Relaxed surfaces of ErMn2Ge2 (I4/mmm)

Miller indices refer to the conventional cell with roughly a = 4.0 Å, c = 10.9 Å. A slab's termination, or an adsorbate's site, needn't be the most stable one. Unless it was free, the lattice is the bulk crystal's, which may come from another functional.

A (001) slab (8 Er, 16 Ge and 16 Mn atoms, net moment 0.1 μB), relaxed in r2SCAN+rVV10:
40
Lattice="4.0235 0 0 0 8.047 0 0 0 36.8884" pbc="T T F"
Er 2.012 2.012 8.06
Ge 0 0.054 8.757
Ge 0 3.97 8.757
Mn 0 6.035 10.222
Mn 2.012 0.013 10.341
Mn 2.012 4.01 10.341
Mn 0 2.012 10.43
Ge 2.012 6.035 11.774
Ge 2.012 2.012 11.854
Er 0 4.032 13.027
Er 0 8.039 13.027
Ge 2.012 6.035 14.235
Ge 2.012 2.012 14.298
Mn 0 2.012 15.723
Mn 2.012 4.039 15.711
Mn 0 6.035 15.698
Mn 2.012 8.031 15.711
Ge 0 4.027 17.194
Ge 0 8.043 17.194
Er 2.012 2.012 18.439
Er 2.012 6.035 18.449
Ge 0 0.004 19.695
Ge 0 4.02 19.695
Mn 2.012 0.016 21.178
Mn 0 2.012 21.19
Mn 2.012 4.008 21.178
Mn 0 6.035 21.165
Ge 2.012 6.035 22.59
Ge 2.012 2.012 22.653
Er 0 0.008 23.861
Er 0 4.015 23.861
Ge 2.012 6.035 25.034
Ge 2.012 2.012 25.115
Mn 2.012 4.037 26.547
Mn 0 6.035 26.459
Mn 2.012 8.034 26.547
Mn 0 2.012 26.666
Ge 0 4.077 28.132
Ge 0 7.993 28.132
Er 2.012 6.035 28.828

A (001) slab (4 Er, 8 Ge and 8 Mn atoms), relaxed in r2SCAN+rVV10 with the first 10 atoms held:
20
Lattice="4.0235 0 0 0 4.0235 0 0 0 35.6418" pbc="T T F"
Er 0 0 13.042
Ge 2.012 2.012 14.274
Mn 2.012 0 15.711
Mn 0 2.012 15.711
Ge 0 0 17.198
Er 2.012 2.012 18.444
Ge 0 0 19.691
Mn 2.012 0 21.177
Mn 0 2.012 21.177
Ge 2.012 2.012 22.614
Er 2.012 2.012 8.052
Ge 0 0 8.651
Mn 2.012 0 10.337
Mn 0 2.012 10.337
Ge 2.012 2.012 11.786
Er 0 0 23.889
Ge 2.012 2.012 25.069
Mn 2.012 0 26.492
Mn 0 2.012 26.492
Ge 0 0 27.858

A (103) slab (16 Er, 32 Ge and 32 Mn atoms), relaxed in r2SCAN+rVV10:
80
Lattice="4.0235 0 0 0 32.3993 0 0 0 24.72" pbc="T T F"
Mn 0 0.696 7.803
Ge 2.012 6.296 7.777
Mn 2.012 8.81 7.774
Mn 0 16.895 7.803
Ge 2.012 22.496 7.777
Mn 2.012 25.009 7.774
Ge 0 14.384 7.866
Ge 0 30.584 7.866
Ge 2.012 1.997 8.471
Er 0 4.258 8.478
Ge 2.012 18.196 8.471
Er 0 20.457 8.478
Ge 0 10.055 8.587
Er 2.012 12.345 8.571
Ge 0 26.255 8.587
Er 2.012 28.545 8.571
Mn 0 7.442 8.902
Mn 2.012 15.602 8.927
Mn 0 23.642 8.902
Mn 2.012 31.802 8.927
Mn 2.012 5.998 10.304
Mn 2.012 22.198 10.304
Mn 0 14.123 10.394
Mn 0 30.323 10.394
Ge 2.012 3.47 10.549
Ge 2.012 19.669 10.549
Ge 0 11.605 10.648
Ge 0 27.805 10.648
Er 0 1.215 11.014
Er 2.012 9.288 11.034
Er 0 17.415 11.014
Er 2.012 25.488 11.034
Ge 0 6.983 11.416
Ge 2.012 15.122 11.416
Ge 0 23.182 11.416
Ge 2.012 31.322 11.416
Mn 0 4.493 11.639
Mn 0 20.693 11.639
Mn 2.012 12.657 11.746
Mn 2.012 28.857 11.746
Mn 2.012 2.964 12.974
Mn 2.012 19.164 12.974
Mn 0 11.128 13.081
Mn 0 27.328 13.081
Ge 2.012 0.499 13.304
Ge 0 8.639 13.304
Ge 2.012 16.699 13.304
Ge 0 24.838 13.304
Er 2.012 6.333 13.686
Er 0 14.407 13.706
Er 2.012 22.533 13.686
Er 0 30.606 13.706
Ge 0 4.017 14.072
Ge 0 20.216 14.072
Ge 2.012 12.152 14.171
Ge 2.012 28.351 14.171
Mn 0 1.499 14.326
Mn 0 17.698 14.326
Mn 2.012 9.623 14.416
Mn 2.012 25.823 14.416
Mn 2.012 0.019 15.793
Mn 0 8.179 15.818
Mn 2.012 16.219 15.793
Mn 0 24.379 15.818
Er 2.012 3.276 16.148
Ge 0 5.566 16.133
Er 2.012 19.476 16.148
Ge 0 21.766 16.133
Er 0 11.364 16.242
Ge 2.012 13.625 16.249
Er 0 27.563 16.242
Ge 2.012 29.824 16.249
Ge 0 1.237 16.854
Mn 2.012 6.812 16.946
Ge 2.012 9.325 16.943
Mn 0 14.926 16.917
Ge 0 17.437 16.854
Mn 2.012 23.011 16.946
Ge 2.012 25.525 16.943
Mn 0 31.125 16.917

A (112) slab (20 Er, 40 Ge and 40 Mn atoms), relaxed in r2SCAN+rVV10:
100
Lattice="5.6901 0 0 0 24.422 0 0 0 26.5109" pbc="T T F"
Ge 0 0.16 7.498
Ge 0 12.371 7.498
Ge 0 6.247 7.63
Ge 0 18.458 7.63
Mn 1.481 4.364 8.191
Mn 4.209 4.364 8.191
Mn 1.45 10.498 8.21
Mn 4.24 10.498 8.21
Mn 1.481 16.575 8.191
Mn 4.209 16.575 8.191
Mn 1.45 22.709 8.21
Mn 4.24 22.709 8.21
Er 2.845 1.209 8.293
Er 2.845 13.42 8.293
Er 2.845 7.327 8.416
Er 2.845 19.538 8.416
Ge 0 2.355 8.569
Ge 0 14.566 8.569
Ge 0 8.466 8.679
Ge 0 20.677 8.679
Ge 2.845 4.985 10.221
Ge 2.845 11.101 10.183
Ge 2.845 17.196 10.221
Ge 2.845 23.312 10.183
Mn 1.38 3.008 10.647
Mn 4.31 3.008 10.647
Mn 1.38 15.219 10.647
Mn 4.31 15.219 10.647
Mn 1.383 9.17 10.715
Mn 4.307 9.17 10.715
Er 0 12.204 10.74
Mn 1.383 21.381 10.715
Mn 4.307 21.381 10.715
Er 0 24.415 10.74
Er 0 6.11 10.801
Er 0 18.321 10.801
Ge 2.845 1.104 11.286
Ge 2.845 13.315 11.286
Ge 2.845 7.229 11.355
Ge 2.845 19.44 11.355
Ge 0 3.672 12.648
Ge 0 15.883 12.648
Ge 0 9.792 12.68
Ge 0 22.003 12.68
Mn 1.418 1.698 13.216
Mn 4.272 1.698 13.216
Mn 1.418 13.909 13.216
Mn 4.272 13.909 13.216
Er 2.845 4.78 13.255
Mn 1.418 7.862 13.295
Mn 4.272 7.862 13.295
Er 2.845 10.885 13.255
Er 2.845 16.991 13.255
Mn 1.418 20.073 13.295
Mn 4.272 20.073 13.295
Er 2.845 23.096 13.255
Ge 0 11.978 13.831
Ge 0 24.189 13.831
Ge 0 5.888 13.863
Ge 0 18.099 13.863
Ge 2.845 2.33 15.156
Ge 2.845 8.455 15.225
Ge 2.845 14.541 15.156
Ge 2.845 20.666 15.225
Er 0 3.45 15.71
Er 0 15.661 15.71
Mn 1.383 0.389 15.796
Mn 4.307 0.389 15.796
Er 0 9.566 15.771
Mn 1.383 12.6 15.796
Mn 4.307 12.6 15.796
Er 0 21.777 15.771
Mn 1.38 6.552 15.864
Mn 4.31 6.552 15.864
Mn 1.38 18.763 15.864
Mn 4.31 18.763 15.864
Ge 2.845 4.574 16.29
Ge 2.845 10.669 16.328
Ge 2.845 16.785 16.29
Ge 2.845 22.88 16.328
Ge 0 1.093 17.832
Ge 0 13.304 17.832
Ge 0 7.205 17.942
Ge 0 19.416 17.942
Er 2.845 2.233 18.095
Er 2.845 14.444 18.095
Er 2.845 8.351 18.218
Er 2.845 20.562 18.218
Mn 1.481 5.196 18.32
Mn 4.209 5.196 18.32
Mn 1.45 11.272 18.301
Mn 4.24 11.272 18.301
Mn 1.481 17.407 18.32
Mn 4.209 17.407 18.32
Mn 1.45 23.483 18.301
Mn 4.24 23.483 18.301
Ge 0 3.312 18.881
Ge 0 15.523 18.881
Ge 0 9.4 19.013
Ge 0 21.611 19.013

A (102) slab (16 Er, 32 Ge and 32 Mn atoms, net moment 1.1 μB), relaxed in r2SCAN+rVV10:
80
Lattice="4.0235 0 0 0 26.9433 0 0 0 28.1873" pbc="T T F"
Mn 0 18.541 7.766
Mn 0 5.078 7.891
Er 0 8.571 7.976
Ge 2.012 6.475 8.257
Ge 0 2.641 8.408
Ge 0 16.075 8.351
Ge 2.012 19.872 8.356
Mn 2.012 4.026 9.226
Mn 2.012 17.437 9.207
Mn 2.012 10.689 9.289
Mn 2.012 24.275 9.346
Er 2.012 14.242 9.42
Er 2.012 0.827 9.524
Ge 2.012 21.823 9.824
Ge 0 12.006 9.863
Ge 0 25.566 9.974
Ge 2.012 8.308 10.055
Mn 0 23.082 10.734
Mn 0 9.621 10.811
Er 0 19.701 10.763
Mn 0 2.912 10.945
Er 0 6.224 10.931
Mn 0 16.348 10.889
Ge 0 13.934 11.618
Ge 0 0.501 11.711
Ge 2.012 17.521 11.718
Ge 2.012 4.076 11.764
Mn 2.012 21.897 12.346
Mn 2.012 8.395 12.491
Er 2.012 11.781 12.476
Mn 2.012 15.169 12.489
Er 2.012 25.285 12.548
Mn 2.012 1.737 12.584
Ge 2.012 19.532 13.133
Ge 2.012 6.046 13.247
Ge 0 9.613 13.319
Ge 0 23.089 13.279
Mn 0 20.699 13.991
Er 0 3.87 14.136
Mn 0 7.23 14.079
Mn 0 13.958 14.109
Er 0 17.318 14.052
Mn 0 0.489 14.196
Ge 0 11.575 14.868
Ge 2.012 15.142 14.94
Ge 0 25.042 14.908
Ge 2.012 1.656 15.054
Mn 2.012 19.451 15.603
Er 2.012 22.846 15.639
Mn 2.012 6.019 15.699
Er 2.012 9.407 15.712
Mn 2.012 12.793 15.696
Mn 2.012 26.235 15.842
Ge 2.012 17.112 16.424
Ge 2.012 3.667 16.469
Ge 0 20.687 16.476
Ge 0 7.254 16.569
Mn 0 18.276 17.242
Mn 0 4.84 17.298
Er 0 14.964 17.256
Er 0 1.487 17.425
Mn 0 11.567 17.377
Mn 0 25.05 17.454
Ge 2.012 12.88 18.133
Ge 0 22.566 18.214
Ge 0 9.182 18.324
Ge 2.012 26.308 18.363
Er 2.012 20.361 18.663
Er 2.012 6.946 18.767
Mn 2.012 23.857 18.841
Mn 2.012 10.499 18.899
Mn 2.012 3.751 18.98
Mn 2.012 17.162 18.962
Ge 2.012 1.316 19.831
Ge 0 5.113 19.837
Ge 0 18.547 19.78
Ge 2.012 14.713 19.93
Er 0 12.617 20.211
Mn 0 16.11 20.296
Mn 0 2.647 20.421
